Relaxed structures from a DFT study of a Si dangling bond (backed by three O) near the interface of SiO2 on Si(001) (model 3)

They can include metastable forms and reference structures, such as a clean host or a free molecule. Learned potentials proposed many of the starting structures, and made any amorphous part.

A reaction's end (ClH6O69Si133, net moment 1 μB), relaxed in r2SCAN:
209
Lattice="10.8886 0 0 0 10.8886 0 0.5359 0.1607 30.0152" pbc="T T T"
O 2.819 8.2 0.149
O 8.328 2.715 0.237
Si 4.403 4.121 0.642
Si 1.661 7.114 0.609
Si 3.941 9.321 0.624
Si 1.303 1.293 0.713
Si 9.156 9.111 0.743
Si 7.253 1.575 0.763
Si 9.445 3.782 0.826
Si 7.464 7.389 0.768
Si 2.817 5.417 1.852
Si 5.585 8.214 1.943
Si 2.842 0.041 1.972
Si 8.336 5.527 1.967
Si 0.101 8.219 1.978
Si 5.687 2.784 2.058
Si 8.302 10.855 2.09
Si 0.046 2.616 2.172
Si 4.239 1.395 3.331
Si 1.491 4.087 3.323
Si 4.226 6.768 3.264
Si 6.996 4.173 3.403
Si 9.723 6.797 3.381
Si 1.467 9.578 3.354
Si 6.848 9.572 3.409
Si 9.632 1.272 3.52
Si 2.861 8.159 4.642
Si 2.863 2.744 4.696
Si 0.169 5.436 4.742
Si 5.565 5.475 4.726
Si 8.286 8.173 4.695
Si 5.541 0.048 4.769
Si 8.299 2.744 4.766
Si 0.15 10.855 4.82
Si 1.509 1.381 6.097
Si 6.922 1.398 6.118
Si 4.216 4.1 6.082
Si 9.688 4.08 6.107
Si 1.527 6.819 6.072
Si 6.936 6.829 6.088
Si 4.183 9.524 6.069
Si 9.637 9.5 6.117
Si 8.302 5.446 7.436
Si 0.136 8.148 7.444
Si 5.565 8.19 7.444
Si 2.844 10.888 7.448
Si 0.146 2.72 7.474
Si 5.567 2.752 7.464
Si 2.869 5.461 7.455
Si 8.292 10.903 7.46
Si 4.204 1.376 8.794
Si 9.658 1.363 8.839
Si 1.512 4.085 8.817
Si 6.948 4.098 8.821
Si 4.226 6.824 8.832
Si 9.672 6.787 8.803
Si 1.478 9.527 8.809
Si 6.916 9.553 8.818
Si 8.291 8.154 10.129
Si 2.876 2.729 10.181
Si 8.293 2.734 10.202
Si 11.029 5.425 10.168
Si 5.599 5.458 10.186
Si 2.844 8.186 10.185
Si 5.549 10.933 10.165
Si 11.021 10.877 10.189
Si 1.52 1.356 11.531
Si 4.248 4.09 11.55
Si 1.503 6.772 11.529
Si 6.966 6.816 11.546
Si 9.627 9.494 11.505
Si 4.194 9.588 11.536
Si 6.88 1.399 11.556
Si 9.68 4.088 11.56
Si 10.961 8.084 12.844
Si 5.582 8.222 12.831
Si 8.216 10.842 12.82
Si 11.061 2.708 12.878
Si 2.908 5.45 12.906
Si 8.325 5.454 12.935
Si 5.567 2.775 12.998
Si 2.853 10.925 12.962
Si 9.599 1.309 14.083
Si 1.432 9.432 14.141
Si 1.565 4.055 14.249
Si 4.282 6.89 14.221
Si 6.892 9.524 14.271
Si 4.206 1.413 14.395
Si 6.973 4.158 14.36
Si 9.667 6.789 14.351
Si 10.885 10.747 15.401
Si 8.384 2.674 15.55
Si 2.814 8.174 15.537
Si 11.103 5.386 15.618
Si 5.765 5.755 15.668
Si 8.268 8.194 15.662
Si 5.587 10.906 15.688
Si 3.05 2.971 15.78
O 1.071 0.887 16.097
Si 10.116 3.635 16.813
Si 7.269 1.151 16.943
Si 4.218 4.63 16.889
Si 1.79 6.565 16.915
Si 4.005 9.637 16.898
Si 9.409 9.758 16.931
Si 0.829 1.99 17.26
O 2.342 2.595 17.272
Si 6.914 7.127 17.27
O 3.014 5.609 17.448
O 8.35 10.908 17.457
H 3.097 10.567 17.626
O 6.751 1.997 18.241
O 5.012 4.011 18.169
H 9.705 4.013 18.178
O 1.075 7.214 18.228
O 9.991 8.997 18.267
Si 5.374 8.532 18.387
O 11.214 1.163 18.56
Si 6.306 3.402 18.909
O 7.55 4.454 18.94
O 9.558 6.433 18.965
Si 10.615 7.673 18.98
Si 7.981 6.021 19.151
O 5.998 9.796 19.256
O 4.74 7.507 19.514
Si 10.922 1.181 20.147
O 5.837 3.104 20.41
O 9.33 1.105 20.495
O 11.03 8.1 20.485
O 0.651 2.558 20.689
O 7.721 6.33 20.742
Si 5.664 10.361 20.745
O 4.689 0.757 20.787
O 0.716 10.734 20.782
O 3.245 2.897 21.02
Si 4.537 7.637 21.122
Si 4.718 2.308 21.253
O 1.599 4.916 21.372
Si 10.956 9.401 21.446
O 7.054 10.82 21.405
O 3.012 7.233 21.473
O 4.913 9.16 21.546
Si 1.775 3.3 21.57
Si 8.606 0.218 21.656
O 9.385 9.69 21.739
O 5.483 6.627 21.945
Si 6.984 6.089 22.174
Si 2.326 6.024 22.298
O 6.982 4.527 22.626
O 5.198 2.504 22.79
O 0.833 9.103 22.833
O 8.742 1 23.056
O 1.509 2.806 23.081
O 3.476 5.212 23.099
O 1.33 6.608 23.42
O 7.623 6.945 23.394
Si 6.196 3.492 23.606
H 1.979 3.206 23.821
Si 0.641 7.96 23.959
O 9.981 7.645 24.162
Si 8.091 1.222 24.51
O 7.193 2.566 24.47
Si 3.918 5.118 24.641
O 5.344 4.374 24.665
Si 8.551 7.188 24.697
H 10.34 10.272 24.941
O 7.207 10.8 24.918
O 2.756 4.206 25.317
O 4.032 6.583 25.304
Cl 2.873 10.894 25.336
O 1.271 8.403 25.371
O 9.308 1.478 25.541
O 8.695 5.797 25.532
O 7.999 8.371 25.67
O 5.482 8.799 25.7
Si 6.91 9.551 25.916
O 0.745 2.735 26.176
Si 4.553 7.663 26.395
Si 2.077 9.35 26.393
Si 2.034 3.594 26.626
Si 10.155 2.258 26.665
O 9.343 3.618 27.035
Si 8.955 5.197 27.014
O 3.269 8.441 27.021
O 3.104 2.649 27.376
O 5.294 4.152 27.427
O 6.932 10.181 27.417
O 5.376 6.831 27.525
O 1.105 9.949 27.528
O 1.635 4.831 27.579
O 5.367 1.445 27.736
O 10.17 6.046 27.704
O 10.369 1.189 27.873
O 7.592 5.383 27.855
Si 4.57 2.82 28.024
Si 6.006 5.452 28.107
Si 6.153 0.232 28.484
Si 0.574 5.551 28.558
Si 11.047 10.769 28.562
O 9.945 9.746 29.181
O 1.365 6.753 29.296
O 5.106 10.188 29.299
H 7.71 7.314 29.35
O 7.215 0.933 29.475
O 4.442 3.103 29.616
O 10.923 4.456 29.611
O 5.742 5.377 29.712
H 2.363 2.42 29.761
O 1.01 0.339 29.852

A reaction's end (ClH5O69Si133), relaxed in r2SCAN:
208
Lattice="10.8886 0 0 0 10.8886 0 0.5359 0.1607 30.0152" pbc="T T T"
O 2.817 8.199 0.14
O 8.329 2.714 0.233
Si 4.407 4.12 0.639
Si 1.66 7.112 0.601
Si 3.939 9.32 0.617
Si 1.304 1.295 0.714
Si 9.157 9.11 0.735
Si 7.254 1.573 0.76
Si 9.446 3.781 0.821
Si 7.465 7.388 0.76
Si 2.82 5.419 1.846
Si 5.586 8.215 1.935
Si 2.844 0.04 1.968
Si 8.337 5.527 1.96
Si 0.101 8.219 1.97
Si 5.689 2.782 2.055
Si 8.306 10.854 2.085
Si 0.05 2.621 2.17
Si 4.24 1.394 3.327
Si 1.493 4.091 3.32
Si 4.228 6.77 3.258
Si 1.468 9.577 3.348
Si 6.997 4.173 3.397
Si 9.724 6.798 3.375
Si 6.85 9.572 3.402
Si 9.635 1.272 3.514
Si 2.862 8.16 4.636
Si 2.864 2.744 4.691
Si 0.17 5.439 4.737
Si 5.566 5.476 4.719
Si 8.287 8.174 4.688
Si 5.542 0.047 4.763
Si 8.301 2.744 4.76
Si 0.151 10.855 4.815
Si 1.511 1.382 6.092
Si 6.924 1.399 6.112
Si 4.218 4.101 6.076
Si 9.689 4.081 6.102
Si 1.529 6.82 6.067
Si 6.937 6.83 6.082
Si 4.184 9.524 6.063
Si 9.638 9.501 6.11
Si 8.304 5.447 7.43
Si 2.87 5.462 7.449
Si 0.137 8.149 7.438
Si 5.566 8.191 7.438
Si 2.845 10.889 7.442
Si 0.147 2.721 7.468
Si 5.569 2.753 7.457
Si 8.293 10.903 7.454
Si 4.205 1.377 8.787
Si 9.659 1.365 8.833
Si 1.513 4.086 8.811
Si 6.949 4.099 8.815
Si 4.226 6.825 8.826
Si 9.673 6.788 8.797
Si 1.478 9.528 8.803
Si 6.917 9.554 8.811
Si 8.291 8.156 10.123
Si 2.876 2.731 10.174
Si 8.294 2.735 10.196
Si 11.03 5.427 10.161
Si 5.6 5.459 10.179
Si 2.845 8.188 10.179
Si 5.55 10.934 10.159
Si 11.021 10.879 10.183
Si 1.52 1.357 11.524
Si 4.249 4.092 11.543
Si 1.504 6.775 11.523
Si 6.966 6.818 11.539
Si 9.627 9.497 11.498
Si 4.194 9.59 11.529
Si 6.88 1.401 11.55
Si 9.681 4.09 11.553
Si 10.961 8.087 12.837
Si 5.583 8.224 12.824
Si 8.216 10.844 12.814
Si 11.062 2.71 12.871
Si 2.91 5.453 12.899
Si 8.325 5.456 12.929
Si 5.568 2.777 12.992
Si 2.853 10.927 12.956
Si 9.599 1.312 14.077
Si 1.431 9.435 14.134
Si 1.566 4.057 14.24
Si 4.283 6.893 14.214
Si 9.666 6.792 14.344
Si 6.892 9.526 14.265
Si 4.206 1.415 14.388
Si 6.973 4.16 14.354
Si 10.886 10.75 15.395
Si 8.383 2.676 15.543
Si 2.815 8.177 15.529
Si 11.104 5.389 15.608
Si 5.767 5.759 15.663
Si 8.268 8.196 15.657
Si 5.587 10.908 15.682
Si 3.05 2.975 15.771
O 1.07 0.891 16.093
Si 10.115 3.641 16.803
Si 7.269 1.153 16.938
Si 4.219 4.632 16.882
Si 1.791 6.566 16.905
Si 4.003 9.64 16.891
Si 9.409 9.76 16.925
Si 0.829 1.998 17.252
O 2.343 2.601 17.263
Si 6.914 7.131 17.267
O 3.014 5.612 17.44
O 8.35 10.911 17.451
H 3.094 10.57 17.618
O 6.751 1.999 18.236
O 5.013 4.013 18.163
H 9.705 4.017 18.168
O 1.075 7.215 18.217
O 9.992 8.999 18.26
Si 5.372 8.537 18.381
O 11.212 1.179 18.555
Si 6.306 3.404 18.904
O 7.55 4.455 18.935
O 9.56 6.436 18.961
Si 10.618 7.675 18.972
Si 7.983 6.023 19.146
O 5.993 9.804 19.249
O 4.737 7.514 19.51
Si 10.922 1.197 20.142
O 5.836 3.107 20.405
O 9.33 1.126 20.491
O 11.041 8.104 20.474
O 0.658 2.571 20.685
O 7.724 6.329 20.738
Si 5.66 10.37 20.738
O 4.678 0.761 20.78
O 0.712 10.745 20.77
O 3.249 2.914 21.032
Si 4.54 7.642 21.119
Si 4.718 2.312 21.252
O 1.593 4.931 21.387
Si 10.95 9.41 21.427
O 7.048 10.845 21.39
O 3.015 7.242 21.476
O 4.922 9.164 21.543
Si 8.604 0.224 21.639
Si 1.775 3.313 21.575
O 9.373 9.689 21.695
O 5.484 6.624 21.936
Si 6.985 6.089 22.168
Si 2.328 6.038 22.308
O 6.987 4.527 22.622
O 5.213 2.496 22.786
O 0.812 9.128 22.825
O 8.755 0.977 23.053
O 1.501 2.814 23.084
O 3.477 5.218 23.103
O 1.343 6.638 23.433
O 7.619 6.948 23.389
Si 6.21 3.484 23.603
H 1.968 3.213 23.825
Si 0.631 7.987 23.953
O 9.972 7.664 24.15
Si 8.104 1.207 24.505
O 7.218 2.561 24.462
Si 3.925 5.108 24.641
O 5.35 4.361 24.661
Si 8.549 7.192 24.69
O 7.204 10.795 24.912
O 2.762 4.195 25.314
O 4.04 6.571 25.308
Cl 2.906 10.904 25.343
O 1.231 8.466 25.365
O 9.329 1.432 25.535
O 8.702 5.798 25.517
O 7.995 8.368 25.669
O 5.477 8.797 25.702
Si 6.906 9.549 25.914
O 0.747 2.726 26.171
Si 4.55 7.659 26.396
Si 2.078 9.37 26.391
Si 2.035 3.586 26.622
Si 10.155 2.245 26.653
O 9.334 3.606 27.003
Si 8.954 5.187 26.997
O 3.254 8.432 27.006
O 3.102 2.642 27.377
O 5.285 4.155 27.423
O 6.931 10.182 27.413
O 5.372 6.834 27.532
O 1.121 9.977 27.534
O 1.637 4.825 27.572
O 5.371 1.449 27.733
O 10.169 6.032 27.693
O 7.59 5.377 27.836
O 10.368 1.198 27.881
Si 4.568 2.82 28.023
Si 6.006 5.451 28.102
Si 6.153 0.232 28.48
Si 0.574 5.544 28.55
Si 11.047 10.777 28.567
O 9.947 9.743 29.172
O 1.362 6.748 29.288
H 7.713 7.31 29.343
O 5.102 10.189 29.291
O 7.215 0.93 29.474
O 4.44 3.103 29.615
O 10.924 4.45 29.603
H 2.36 2.411 29.749
O 5.753 5.371 29.709
O 0.993 0.34 29.87

A reaction's end (ClH6O69Si133, net moment 1 μB), relaxed in HSE06:
209
Lattice="10.8886 0 0 0 10.8886 0 0.5359 0.1607 30.0152" pbc="T T T"
O 2.82 8.2 0.176
O 8.317 2.719 0.288
Si 4.418 4.125 0.644
Si 1.667 7.107 0.627
Si 3.943 9.318 0.648
Si 1.306 1.306 0.742
Si 7.25 1.575 0.806
Si 7.469 7.392 0.806
Si 9.161 9.117 0.773
Si 9.424 3.791 0.877
Si 2.834 5.421 1.865
Si 2.835 0.036 1.992
Si 8.322 5.532 2.014
Si 0.103 8.212 1.994
Si 5.586 8.217 1.968
Si 5.677 2.785 2.08
Si 8.306 10.855 2.121
Si 0.047 2.624 2.197
Si 4.231 1.394 3.347
Si 1.498 4.095 3.335
Si 4.229 6.771 3.283
Si 6.981 4.173 3.43
Si 9.723 6.801 3.404
Si 1.464 9.574 3.37
Si 6.848 9.574 3.429
Si 9.636 1.275 3.542
Si 2.859 2.746 4.707
Si 5.558 5.479 4.746
Si 2.86 8.16 4.653
Si 8.285 8.177 4.708
Si 5.537 0.052 4.779
Si 8.296 2.746 4.778
Si 0.174 5.44 4.752
Si 0.15 10.854 4.834
Si 1.507 1.385 6.104
Si 6.919 1.401 6.124
Si 4.21 4.102 6.091
Si 9.687 4.084 6.11
Si 1.527 6.822 6.08
Si 6.934 6.832 6.097
Si 4.18 9.527 6.074
Si 9.634 9.504 6.125
Si 8.302 5.449 7.435
Si 0.134 8.151 7.443
Si 5.562 8.194 7.446
Si 2.842 10.891 7.448
Si 0.142 2.723 7.474
Si 5.564 2.756 7.464
Si 2.864 5.465 7.459
Si 8.288 10.907 7.461
Si 4.201 1.38 8.788
Si 9.653 1.368 8.835
Si 1.507 4.089 8.813
Si 6.946 4.102 8.815
Si 4.221 6.828 8.828
Si 9.669 6.791 8.797
Si 1.473 9.531 8.803
Si 6.912 9.558 8.813
Si 8.287 8.158 10.117
Si 2.871 2.733 10.168
Si 8.287 2.737 10.192
Si 11.025 5.431 10.157
Si 5.596 5.462 10.174
Si 2.838 8.191 10.175
Si 5.545 10.938 10.155
Si 11.016 10.881 10.177
Si 1.515 1.359 11.511
Si 6.874 1.403 11.544
Si 4.244 4.094 11.531
Si 9.673 4.095 11.54
Si 1.498 6.778 11.516
Si 6.961 6.822 11.527
Si 9.622 9.499 11.487
Si 4.186 9.595 11.517
Si 11.054 2.713 12.848
Si 10.955 8.093 12.825
Si 5.575 8.228 12.803
Si 8.21 10.844 12.8
Si 2.906 5.455 12.883
Si 8.318 5.46 12.91
Si 2.847 10.93 12.94
Si 5.558 2.779 12.979
Si 9.595 1.317 14.052
Si 1.428 9.442 14.118
Si 1.556 4.058 14.212
Si 4.278 6.898 14.191
Si 6.881 9.527 14.245
Si 6.964 4.166 14.329
Si 9.654 6.797 14.32
Si 4.196 1.415 14.37
Si 10.873 10.754 15.371
Si 8.375 2.68 15.507
Si 2.815 8.181 15.506
Si 11.097 5.393 15.567
Si 5.759 5.764 15.635
Si 8.244 8.191 15.633
Si 3.03 2.974 15.744
Si 5.579 10.908 15.66
O 1.047 0.879 16.096
Si 10.104 3.651 16.758
Si 4.205 4.633 16.839
Si 7.263 1.161 16.904
Si 1.783 6.566 16.866
Si 4.006 9.635 16.874
Si 9.388 9.758 16.884
Si 0.809 2.008 17.23
O 2.323 2.604 17.231
Si 6.901 7.125 17.25
O 3.003 5.612 17.397
O 8.339 10.914 17.408
H 3.096 10.566 17.595
O 5.012 4.016 18.108
H 9.685 4.043 18.115
O 6.749 2.013 18.197
O 1.057 7.211 18.169
O 9.982 8.995 18.208
Si 5.364 8.528 18.374
O 11.181 1.222 18.545
Si 6.294 3.411 18.866
O 7.538 4.46 18.913
O 9.55 6.445 18.937
Si 10.61 7.681 18.929
Si 7.979 6.022 19.129
O 5.988 9.789 19.24
O 4.733 7.507 19.503
Si 10.904 1.222 20.131
O 5.797 3.122 20.356
O 11.05 8.127 20.418
O 9.318 1.138 20.497
O 0.645 2.587 20.682
O 7.733 6.324 20.72
Si 5.655 10.357 20.726
O 0.702 10.767 20.744
O 4.695 0.76 20.759
O 3.231 2.862 21.073
Si 4.539 7.633 21.112
Si 4.725 2.306 21.234
O 1.584 4.9 21.45
Si 10.948 9.421 21.38
O 7.047 10.816 21.381
O 3.025 7.2 21.466
O 4.895 9.164 21.523
Si 8.598 0.211 21.628
Si 1.765 3.285 21.609
O 9.374 9.682 21.651
O 5.515 6.655 21.934
Si 7.008 6.101 22.159
Si 2.339 6.019 22.336
O 6.996 4.544 22.616
O 5.262 2.499 22.747
O 0.806 9.136 22.778
O 8.756 0.933 23.053
O 1.507 2.875 23.142
O 3.501 5.237 23.129
O 1.351 6.665 23.433
O 7.675 6.948 23.371
H 1.979 2.146 23.558
Si 6.228 3.489 23.588
Si 0.645 8.019 23.926
O 9.996 7.716 24.194
O 7.25 2.568 24.431
Cl 3.454 0.624 24.526
Si 8.125 1.214 24.503
O 5.362 4.336 24.656
Si 3.954 5.118 24.66
Si 8.568 7.211 24.692
O 7.23 10.82 24.96
O 4.142 6.603 25.276
O 1.284 8.554 25.305
O 2.806 4.31 25.429
O 9.367 1.46 25.505
O 8.732 5.826 25.528
H 2.813 10.617 25.604
O 7.974 8.375 25.66
O 5.47 8.854 25.775
Si 6.919 9.574 25.949
O 0.79 2.705 26.181
Si 4.587 7.653 26.41
Si 2.08 9.33 26.453
Si 10.187 2.255 26.638
Si 2.064 3.586 26.642
O 9.374 3.62 26.989
Si 8.985 5.197 26.998
O 3.256 8.379 27.027
O 3.132 2.623 27.379
O 5.333 4.132 27.44
O 5.397 6.816 27.542
O 6.966 10.188 27.456
O 1.108 9.966 27.559
O 1.624 4.754 27.663
O 10.199 6.034 27.702
O 5.385 1.434 27.776
O 7.621 5.377 27.839
O 10.362 1.189 27.86
Si 4.589 2.814 28.034
Si 6.039 5.436 28.112
Si 6.172 0.226 28.521
Si 0.575 5.532 28.592
Si 11.034 10.793 28.587
O 9.951 9.761 29.213
O 1.378 6.737 29.315
O 5.122 10.177 29.326
H 7.726 7.298 29.39
O 7.218 0.926 29.524
O 4.442 3.119 29.62
O 10.88 4.491 29.668
O 5.78 5.361 29.717
H 2.399 2.426 29.805
O 0.997 0.38 29.863

A reaction's end (ClH6O69Si133, net moment 1 μB), relaxed in HSE06:
209
Lattice="10.8886 0 0 0 10.8886 0 0.5359 0.1607 30.0152" pbc="T T T"
Si 1.784 0.998 0.145
H 1.473 2.439 0.138
O 2.854 8.185 0.187
O 8.367 2.705 0.28
Si 1.685 7.105 0.629
Si 4.385 4.111 0.656
Si 3.997 9.278 0.687
Si 7.281 1.57 0.777
Si 7.485 7.364 0.807
Si 9.159 9.097 0.753
Si 9.484 3.769 0.856
Si 2.838 5.425 1.887
Si 2.857 0.015 1.991
Si 8.362 5.508 1.997
Si 0.108 8.21 1.979
Si 5.622 8.178 1.999
Si 5.694 2.773 2.05
Si 8.319 10.843 2.101
Si 0.04 2.692 2.292
Si 4.248 1.393 3.33
Si 4.241 6.758 3.304
Si 1.523 4.116 3.376
Si 7.002 4.158 3.408
Si 9.741 6.795 3.398
Si 1.46 9.575 3.355
Si 6.871 9.571 3.433
Si 9.65 1.251 3.533
Si 2.866 8.167 4.649
Si 2.886 2.74 4.711
Si 5.582 5.459 4.745
Si 8.305 8.171 4.709
Si 5.548 0.049 4.774
Si 8.309 2.735 4.767
Si 0.185 5.455 4.775
Si 0.163 10.846 4.837
Si 1.523 1.38 6.102
Si 6.928 1.396 6.125
Si 4.232 4.093 6.099
Si 9.697 4.077 6.106
Si 1.541 6.836 6.094
Si 6.95 6.824 6.094
Si 4.192 9.526 6.072
Si 9.649 9.497 6.13
Si 8.315 5.441 7.437
Si 5.574 8.188 7.441
Si 0.155 2.719 7.471
Si 5.579 2.748 7.474
Si 2.881 5.463 7.458
Si 0.147 8.155 7.459
Si 2.855 10.887 7.45
Si 8.299 10.902 7.46
Si 4.212 1.374 8.794
Si 9.665 1.364 8.834
Si 1.519 4.085 8.81
Si 6.96 4.097 8.821
Si 4.236 6.825 8.829
Si 9.681 6.784 8.801
Si 1.488 9.533 8.813
Si 6.923 9.551 8.812
Si 8.297 8.152 10.118
Si 2.881 2.729 10.171
Si 8.302 2.732 10.195
Si 11.038 5.425 10.16
Si 5.608 5.458 10.177
Si 2.852 8.186 10.179
Si 5.557 10.93 10.158
Si 11.027 10.881 10.182
Si 1.526 1.358 11.518
Si 6.886 1.398 11.546
Si 4.255 4.09 11.533
Si 9.686 4.09 11.545
Si 1.51 6.772 11.518
Si 6.971 6.817 11.532
Si 9.632 9.494 11.488
Si 4.199 9.589 11.524
Si 10.965 8.088 12.826
Si 5.585 8.221 12.811
Si 8.222 10.837 12.803
Si 11.066 2.71 12.856
Si 2.917 5.449 12.888
Si 8.328 5.454 12.914
Si 2.857 10.926 12.944
Si 5.569 2.775 12.98
Si 9.605 1.311 14.055
Si 1.436 9.436 14.121
Si 1.568 4.054 14.22
Si 4.286 6.891 14.199
Si 6.892 9.521 14.248
Si 6.973 4.161 14.334
Si 9.665 6.792 14.324
Si 4.206 1.413 14.373
Si 10.882 10.748 15.375
Si 8.385 2.675 15.51
Si 2.818 8.173 15.511
Si 11.107 5.389 15.574
Si 5.767 5.756 15.645
Si 8.255 8.184 15.638
Si 5.589 10.904 15.659
Si 3.042 2.97 15.752
O 1.056 0.875 16.098
Si 10.112 3.645 16.762
Si 7.271 1.155 16.905
Si 4.214 4.628 16.855
Si 1.788 6.561 16.88
Si 4.012 9.633 16.868
Si 9.397 9.752 16.889
Si 0.818 2.002 17.234
O 2.332 2.598 17.238
Si 6.911 7.12 17.256
O 3.011 5.608 17.409
O 8.347 10.909 17.411
H 3.106 10.563 17.594
O 5.017 4.013 18.129
H 9.692 4.039 18.119
O 6.754 2.008 18.195
O 1.058 7.201 18.186
O 9.987 8.988 18.214
Si 5.372 8.532 18.367
O 11.192 1.213 18.549
Si 6.304 3.402 18.876
O 7.546 4.453 18.921
Si 10.611 7.677 18.944
O 9.549 6.443 18.959
Si 7.979 6.016 19.145
O 5.985 9.801 19.229
O 4.743 7.516 19.501
Si 10.908 1.218 20.134
O 5.821 3.097 20.369
O 11.042 8.129 20.434
O 9.32 1.147 20.494
O 4.667 0.76 20.748
O 0.642 2.588 20.681
O 7.72 6.306 20.737
Si 5.651 10.374 20.712
O 0.698 10.764 20.752
O 3.235 2.909 20.999
Si 4.544 7.652 21.107
Si 4.702 2.309 21.217
O 1.602 4.935 21.369
Si 10.938 9.425 21.395
O 7.039 10.849 21.359
O 3.022 7.246 21.457
O 4.912 9.176 21.523
Si 8.591 0.227 21.622
Si 1.772 3.319 21.558
O 9.361 9.695 21.655
O 5.496 6.657 21.936
Si 6.982 6.086 22.17
Si 2.324 6.05 22.287
O 6.944 4.528 22.624
O 5.186 2.494 22.751
O 0.788 9.138 22.796
O 8.728 0.952 23.048
O 1.51 2.821 23.066
O 3.468 5.245 23.097
O 1.318 6.651 23.387
O 7.638 6.919 23.395
Si 6.169 3.473 23.587
H 1.952 3.237 23.809
Si 0.622 7.998 23.924
O 9.969 7.684 24.157
O 7.177 2.543 24.432
Si 8.078 1.204 24.494
Si 3.9 5.112 24.635
O 5.3 4.323 24.658
Si 8.554 7.193 24.699
O 7.192 10.794 24.928
O 2.708 4.23 25.294
O 4.051 6.564 25.311
O 1.251 8.466 25.323
Cl 2.905 10.902 25.381
O 9.306 1.471 25.505
O 8.73 5.818 25.548
O 7.983 8.372 25.662
O 5.473 8.788 25.745
Si 6.899 9.549 25.93
O 0.732 2.728 26.186
Si 4.54 7.642 26.414
Si 2.065 9.352 26.385
Si 10.135 2.245 26.644
Si 2.016 3.604 26.611
O 9.331 3.611 27.02
Si 8.959 5.193 27.024
O 3.234 8.41 27.006
O 3.111 2.677 27.336
O 6.933 10.191 27.423
O 5.321 4.109 27.461
O 5.343 6.797 27.548
O 1.073 9.931 27.513
O 1.621 4.828 27.576
O 10.166 6.024 27.747
O 10.326 1.153 27.834
O 5.348 1.426 27.814
O 7.586 5.389 27.846
Si 4.546 2.806 28.052
Si 6.004 5.429 28.121
Si 6.18 0.22 28.523
Si 10.998 10.741 28.54
Si 0.584 5.539 28.582
H 3.201 0.816 29.026
O 9.917 9.717 29.183
O 1.394 6.729 29.32
H 7.707 7.281 29.398
O 5.212 10.137 29.383
O 7.258 0.948 29.475
O 4.337 3.125 29.634
O 10.955 4.447 29.643
O 5.745 5.343 29.724
O 0.932 0.345 29.839
